Relaxed structures from a DFT study of SiOCH(CH2N(CH3)2)(CH3) adsorbed on Ni(111)

They can include metastable forms and reference structures, such as a clean host or a free molecule. Learned potentials proposed many of the starting structures, and made any amorphous part.

A slab (C5H12NNi64OSi, net moment 38.1 μB), relaxed in rev-vdW-DF2 with the first 32 atoms held:
84
Lattice="9.8909 0 0 -4.9455 8.5658 0 0 0 25" pbc="T T F"
Ni 0 0 6
Ni 2.473 0 6
Ni 4.946 0 6
Ni 7.418 0 6
Ni -1.236 2.141 6
Ni 1.236 2.141 6
Ni 3.709 2.141 6
Ni 6.182 2.141 6
Ni -2.473 4.283 6
Ni 0 4.283 6
Ni 2.473 4.283 6
Ni 4.946 4.283 6
Ni -3.709 6.424 6
Ni -1.236 6.424 6
Ni 1.236 6.424 6
Ni 3.709 6.424 6
Ni 0 1.428 8.019
Ni 2.473 1.428 8.019
Ni 4.946 1.428 8.019
Ni 7.418 1.428 8.019
Ni -1.236 3.569 8.019
Ni 1.236 3.569 8.019
Ni 3.709 3.569 8.019
Ni 6.182 3.569 8.019
Ni -2.473 5.71 8.019
Ni 0 5.71 8.019
Ni 2.473 5.71 8.019
Ni 4.946 5.71 8.019
Ni -3.709 7.852 8.019
Ni -1.236 7.852 8.019
Ni 1.236 7.852 8.019
Ni 3.709 7.852 8.019
Ni 1.239 0.711 10.03
Ni 3.719 0.714 10.03
Ni 6.19 0.713 10.013
Ni 8.652 0.716 10.034
Ni 0.002 2.848 10.033
Ni 2.479 2.851 10.037
Ni 4.942 2.852 10.014
Ni 1.239 4.999 10.033
Ni 3.718 4.995 10.029
Ni -2.467 7.137 10.021
Ni 0.012 7.132 10.02
Ni 2.476 7.137 10.025
Ni 4.948 7.135 10.027
Ni 7.437 2.872 10.061
Ni -1.247 4.983 10.065
Ni 6.206 4.977 10.077
Ni 2.462 0.003 12.029
Ni -1.223 2.139 12.044
Ni 1.244 2.137 12.037
Ni 3.708 2.14 12.041
Ni 6.183 2.206 11.988
Ni 0.017 4.267 12.013
Ni 2.478 4.277 12.034
Ni 4.931 4.282 12.026
Ni -3.71 6.438 12.011
Ni -1.239 6.424 11.996
Ni 1.246 6.41 12.032
Ni 3.722 6.408 12.027
Ni -0.056 8.525 12.047
Ni -4.928 8.565 12.033
Ni 2.536 8.525 12.06
Ni -2.469 4.306 12.361
Si 6.174 0.735 13.608
H -0.874 6.077 14.357
H -3.184 6.518 14.494
H 5.41 3.097 14.551
H -0.241 4.415 14.561
N -2.361 4.574 14.572
H 5.513 5.232 14.79
H 8.12 2.598 14.936
C -1.02 5.122 14.885
C 6.531 5.569 15.024
O 6.137 1.244 15.177
C 6.003 2.68 15.39
C 7.403 3.315 15.363
H -0.925 5.298 15.976
H -3.263 5.744 16.114
H 7.724 3.531 16.403
H 4.264 2.39 16.632
C 5.253 2.865 16.696
H 5.114 3.932 16.918
H 5.812 2.405 17.525

A slab (C5H12NNi64OSi, net moment 38.1 μB), relaxed in rev-vdW-DF2 with the first 32 atoms held:
84
Lattice="9.8909 0 0 -4.9455 8.5658 0 0 0 25" pbc="T T F"
Ni 0 0 6
Ni 2.473 0 6
Ni 4.946 0 6
Ni 7.418 0 6
Ni -1.236 2.141 6
Ni 1.236 2.141 6
Ni 3.709 2.141 6
Ni 6.182 2.141 6
Ni -2.473 4.283 6
Ni 0 4.283 6
Ni 2.473 4.283 6
Ni 4.946 4.283 6
Ni -3.709 6.424 6
Ni -1.236 6.424 6
Ni 1.236 6.424 6
Ni 3.709 6.424 6
Ni 0 1.428 8.019
Ni 2.473 1.428 8.019
Ni 4.946 1.428 8.019
Ni 7.418 1.428 8.019
Ni -1.236 3.569 8.019
Ni 1.236 3.569 8.019
Ni 3.709 3.569 8.019
Ni 6.182 3.569 8.019
Ni -2.473 5.71 8.019
Ni 0 5.71 8.019
Ni 2.473 5.71 8.019
Ni 4.946 5.71 8.019
Ni -3.709 7.852 8.019
Ni -1.236 7.852 8.019
Ni 1.236 7.852 8.019
Ni 3.709 7.852 8.019
Ni 1.248 0.707 10.018
Ni 3.71 0.717 10.036
Ni 6.185 0.711 10.019
Ni 2.476 2.851 10.013
Ni 4.947 2.855 10.029
Ni -1.229 4.992 10.032
Ni 1.232 4.986 10.02
Ni 3.722 4.991 10.015
Ni 6.184 4.988 10.036
Ni -2.467 7.138 10.04
Ni 0.006 7.135 10.029
Ni 2.48 7.131 10.025
Ni 4.95 7.139 10.028
Ni 8.666 0.736 10.074
Ni -0.016 2.85 10.068
Ni 7.441 2.843 10.068
Ni 1.198 2.098 12.007
Ni 6.19 2.132 12.001
Ni -2.465 4.294 12.018
Ni 0.003 4.286 12.04
Ni 4.957 4.285 12.041
Ni 2.483 4.357 12.007
Ni -3.702 6.42 12.035
Ni -1.23 6.421 12.036
Ni 1.233 6.428 12.03
Ni 3.726 6.432 12.023
Ni -4.93 8.546 12.024
Ni 0.01 8.544 12.024
Ni 2.471 8.548 12.003
Ni -2.465 8.551 12.047
Ni 3.778 2.1 12.082
Ni 8.639 2.133 12.365
Si 2.47 2.897 13.607
H 6.744 0.68 14.341
H 6.508 3.024 14.527
H 0.204 3.955 14.488
N 8.37 2.026 14.572
H 3.396 8.468 14.576
H -1.986 4.096 14.776
C 7.7 0.741 14.884
H 0.377 1.226 14.942
C 7.48 3.116 15.033
O 1.951 3.028 15.168
C -0.253 2.026 15.357
C 0.541 3.342 15.353
H 7.5 0.668 15.972
H 7.326 3.049 16.129
H -0.5 1.754 16.405
H 1.022 5.079 16.535
C 0.431 4.157 16.628
H -0.614 4.432 16.827
H 0.812 3.579 17.483

A slab (C5H12NNi64OSi, net moment 38.2 μB), relaxed in rev-vdW-DF2 with the first 32 atoms held:
84
Lattice="9.8909 0 0 -4.9455 8.5658 0 0 0 25" pbc="T T F"
Ni 0 0 6
Ni 2.473 0 6
Ni 4.946 0 6
Ni 7.418 0 6
Ni -1.236 2.141 6
Ni 1.236 2.141 6
Ni 3.709 2.141 6
Ni 6.182 2.141 6
Ni -2.473 4.283 6
Ni 0 4.283 6
Ni 2.473 4.283 6
Ni 4.946 4.283 6
Ni -3.709 6.424 6
Ni -1.236 6.424 6
Ni 1.236 6.424 6
Ni 3.709 6.424 6
Ni 0 1.428 8.019
Ni 2.473 1.428 8.019
Ni 4.946 1.428 8.019
Ni 7.418 1.428 8.019
Ni -1.236 3.569 8.019
Ni 1.236 3.569 8.019
Ni 3.709 3.569 8.019
Ni 6.182 3.569 8.019
Ni -2.473 5.71 8.019
Ni 0 5.71 8.019
Ni 2.473 5.71 8.019
Ni 4.946 5.71 8.019
Ni -3.709 7.852 8.019
Ni -1.236 7.852 8.019
Ni 1.236 7.852 8.019
Ni 3.709 7.852 8.019
Ni 1.243 0.714 10.029
Ni 3.714 0.704 10.016
Ni 6.187 0.7 10.008
Ni 8.66 0.709 10.026
Ni 0.011 2.863 10.025
Ni 2.465 2.87 10.006
Ni 4.948 2.85 10.015
Ni 7.441 2.866 9.998
Ni -1.234 4.998 10.03
Ni -2.472 7.128 10.029
Ni 4.948 7.128 10.032
Ni 1.247 5.023 10.079
Ni 3.729 4.975 10.059
Ni 6.172 4.975 10.063
Ni 0.021 7.13 10.074
Ni 2.468 7.117 10.071
Ni 4.938 0.039 12.019
Ni -1.198 2.137 12.027
Ni 1.219 2.138 12.029
Ni 3.613 2.11 11.994
Ni 6.298 2.105 11.956
Ni -2.447 4.276 12.037
Ni 0.002 4.287 12.023
Ni 2.461 4.28 12.026
Ni -1.248 6.427 12.018
Ni 3.734 6.401 12.024
Ni 6.182 6.401 12.044
Ni -2.492 8.541 12.025
Ni -4.937 8.551 12.031
Ni 2.509 8.557 12.011
Ni 4.96 4.229 12.197
Ni 1.225 6.48 12.331
Si 4.994 2.409 13.627
H -0.691 8.446 14.207
H 2.629 5.011 14.522
N 1.242 6.617 14.533
H 6.9 0.024 14.635
H 3.367 6.638 14.581
H 0.301 4.735 14.658
H -0.819 6.114 14.723
C 2.534 6.02 14.95
C 4.805 0.174 15.133
O 5.087 1.604 15.075
C 0.162 5.75 15.057
C 1.2 7.984 15.161
H 2.588 5.955 16.055
H 2.989 0.56 16.219
H 0.196 5.712 16.164
H 1.525 7.879 16.217
C -1.037 8.537 16.342
H -1.318 7.484 16.47
H 4.424 0.312 17.253

A slab (C5H12NNi64OSi, net moment 38.1 μB), relaxed in rev-vdW-DF2 with the first 32 atoms held:
84
Lattice="9.8909 0 0 -4.9455 8.5658 0 0 0 25" pbc="T T F"
Ni 0 0 6
Ni 2.473 0 6
Ni 4.946 0 6
Ni 7.418 0 6
Ni -1.236 2.141 6
Ni 1.236 2.141 6
Ni 3.709 2.141 6
Ni 6.182 2.141 6
Ni -2.473 4.283 6
Ni 0 4.283 6
Ni 2.473 4.283 6
Ni 4.946 4.283 6
Ni -3.709 6.424 6
Ni -1.236 6.424 6
Ni 1.236 6.424 6
Ni 3.709 6.424 6
Ni 0 1.428 8.019
Ni 2.473 1.428 8.019
Ni 4.946 1.428 8.019
Ni 7.418 1.428 8.019
Ni -1.236 3.569 8.019
Ni 1.236 3.569 8.019
Ni 3.709 3.569 8.019
Ni 6.182 3.569 8.019
Ni -2.473 5.71 8.019
Ni 0 5.71 8.019
Ni 2.473 5.71 8.019
Ni 4.946 5.71 8.019
Ni -3.709 7.852 8.019
Ni -1.236 7.852 8.019
Ni 1.236 7.852 8.019
Ni 3.709 7.852 8.019
Ni 1.244 0.71 10.03
Ni 3.72 0.699 10.023
Ni 6.194 0.71 10.027
Ni 8.659 0.719 10.029
Ni 4.956 2.825 9.989
Ni 0.002 2.859 10.032
Ni 2.478 2.855 10.026
Ni 3.702 5.005 10.001
Ni 6.189 5.001 10.015
Ni -2.45 7.136 10.015
Ni 4.95 7.139 10.026
Ni 7.418 2.876 10.063
Ni -1.253 4.991 10.056
Ni 1.231 5.012 10.072
Ni 0.027 7.115 10.08
Ni 2.467 7.123 10.075
Ni 4.872 4.197 11.924
Ni -0.002 0.032 12.031
Ni 2.491 0.021 12.03
Ni 4.959 0 12.015
Ni 7.44 0.007 12.014
Ni 1.232 2.145 12.031
Ni 3.701 2.112 12.021
Ni 6.177 2.125 12.031
Ni -1.244 2.158 12.045
Ni -0.022 4.277 12.026
Ni 2.462 4.259 12.014
Ni -1.22 6.433 12.029
Ni 3.764 6.409 12.025
Ni -3.674 6.526 12.031
Ni 7.373 4.304 12.197
Ni 1.3 6.407 12.333
Si 5.725 5.161 13.627
H 3.175 4.418 14.265
N 1.414 6.431 14.531
H -0.139 7.877 14.482
H 3.408 7.079 14.616
H 1.514 8.553 14.594
H 0.859 4.387 14.741
H -0.492 5.538 14.656
C 0.854 7.744 14.938
O 4.926 5.235 15.077
C 0.517 5.38 15.062
C 3.491 4.991 15.166
C 2.778 6.356 15.159
H 0.759 7.791 16.041
H 0.475 5.428 16.168
H 2.687 6.71 16.207
H 3.842 3.21 16.322
C 3.28 4.15 16.412
H 2.22 3.903 16.558
H 3.641 4.69 17.3

A slab (C5H12NNi64OSi, net moment 38.1 μB), relaxed in rev-vdW-DF2 with the first 32 atoms held:
84
Lattice="9.8909 0 0 -4.9455 8.5658 0 0 0 25" pbc="T T F"
Ni 0 0 6
Ni 2.473 0 6
Ni 4.946 0 6
Ni 7.418 0 6
Ni -1.236 2.141 6
Ni 1.236 2.141 6
Ni 3.709 2.141 6
Ni 6.182 2.141 6
Ni -2.473 4.283 6
Ni 0 4.283 6
Ni 2.473 4.283 6
Ni 4.946 4.283 6
Ni -3.709 6.424 6
Ni -1.236 6.424 6
Ni 1.236 6.424 6
Ni 3.709 6.424 6
Ni 0 1.428 8.019
Ni 2.473 1.428 8.019
Ni 4.946 1.428 8.019
Ni 7.418 1.428 8.019
Ni -1.236 3.569 8.019
Ni 1.236 3.569 8.019
Ni 3.709 3.569 8.019
Ni 6.182 3.569 8.019
Ni -2.473 5.71 8.019
Ni 0 5.71 8.019
Ni 2.473 5.71 8.019
Ni 4.946 5.71 8.019
Ni -3.709 7.852 8.019
Ni -1.236 7.852 8.019
Ni 1.236 7.852 8.019
Ni 3.709 7.852 8.019
Ni 1.239 0.715 10.037
Ni 3.713 0.711 10.025
Ni 6.19 0.708 10.028
Ni 8.667 0.711 10.025
Ni 4.951 2.85 10.032
Ni 0.004 2.851 10.012
Ni 2.47 2.851 10.042
Ni 7.427 2.854 10.027
Ni -1.246 5.01 10.045
Ni 1.256 4.995 10.006
Ni 3.713 4.992 10.039
Ni 6.187 4.991 10.028
Ni 2.479 7.138 10.027
Ni 4.955 7.142 10.032
Ni -2.451 7.127 10.07
Ni -0.014 7.117 10.074
Ni 2.486 0.001 12.014
Ni 4.957 0.008 12.018
Ni 3.726 2.14 12.034
Ni 6.174 2.135 12.037
Ni 8.606 2.102 12.049
Ni 2.489 4.286 12.045
Ni 4.95 4.277 12.033
Ni 7.415 4.27 12.024
Ni 0.022 4.361 11.96
Ni 1.27 6.433 12.015
Ni 3.72 6.421 12.034
Ni 6.175 6.413 12.016
Ni 2.476 8.554 12.03
Ni 4.951 8.55 12.039
Ni 1.284 2.116 12.1
Ni -1.23 6.425 12.318
Si -0.046 2.976 13.612
H -2.502 4.671 14.236
N -1.271 6.386 14.535
H -1.585 8.485 14.521
H -3.079 7.508 14.57
H 0.536 7.456 14.63
H 0.727 5.693 14.792
C -2.048 7.582 14.946
C -1.982 5.17 15.079
C 0.101 6.548 15.07
O -0.169 3.424 15.184
H 7.14 2.617 15.57
H -2.78 5.524 15.755
C -1.219 4.118 15.892
H -2.065 7.667 16.052
H 0.086 6.661 16.172
C 7.676 3.084 16.411
H -0.71 4.598 16.744
H 8.213 2.301 16.962
H 6.94 3.548 17.084
